Relaxed point defects in GeThO4 (I41/a)

Each is one defect in a periodic cell, named by the atoms that it adds and removes. Nearby atoms may have rearranged, and its site needn't be the most stable one. Unless it was free, the lattice is the bulk crystal's, which may come from another functional.

One Ge vacancy (Ge9O40Th10), relaxed in r2SCAN:
59
Lattice="7.7281 2.576 -5.7734 -2.576 7.7281 -5.7734 -2.576 7.7281 5.7734" pbc="T T T"
Ge 5.163 7.778 -8.715
Th 2.617 10.35 -8.658
O 5.87 6.483 -7.762
O 4.415 9.082 -7.781
O 3.268 6.407 -6.754
O 1.834 9.067 -6.682
O 3.355 11.604 -6.716
O 1.921 14.299 -6.673
Th 5.219 5.11 -5.883
Ge 2.572 7.719 -5.808
Th -0.049 10.243 -5.806
Ge 2.573 12.886 -5.782
O 1.267 6.964 -4.874
O 3.923 8.434 -4.912
O 1.216 12.132 -4.94
O 3.898 13.641 -4.889
O 1.765 17.168 -4.869
O -1.44 8.293 -4.837
O 3.832 11.065 -3.887
O 1.342 4.367 -3.839
O 6.381 4.423 -3.757
O 3.882 5.897 -3.8
O 1.285 9.483 -3.829
O -1.238 10.996 -3.825
O 1.272 14.706 -3.828
O -1.097 5.823 -3.718
Th 5.155 7.634 -3.024
Ge 2.588 5.136 -2.864
Th 0.011 7.708 -2.866
Ge -2.573 10.296 -2.887
Ge 2.585 10.282 -2.915
Th -0.021 12.901 -2.916
O 1.725 11.58 -2.07
O 1.841 1.331 -1.969
O 3.386 3.833 -1.975
O -1.785 9.009 -1.963
O 3.44 9 -2.014
O -3.29 11.648 -1.994
O 1.866 6.472 -1.948
O -1.981 14.144 -1.907
O 4.257 11.911 -1.1
O 0.848 3.924 -0.941
O -0.743 6.511 -0.879
O 0.83 8.987 -0.938
O -0.743 11.609 -0.865
Ge 0.045 5.189 -0.013
Th -2.577 7.755 0.002
Th 2.665 7.796 -0.029
Ge 0.044 10.274 -0.001
Th -2.496 12.832 0.068
O -4.773 15.04 0.184
O -1.252 4.396 0.893
O 1.325 5.972 0.927
O -1.249 9.488 0.902
O 1.431 10.959 0.866
O -1.368 6.974 2.042
O 1.367 8.467 2.005
Ge -0.003 7.756 2.869
Th -2.641 10.29 2.936
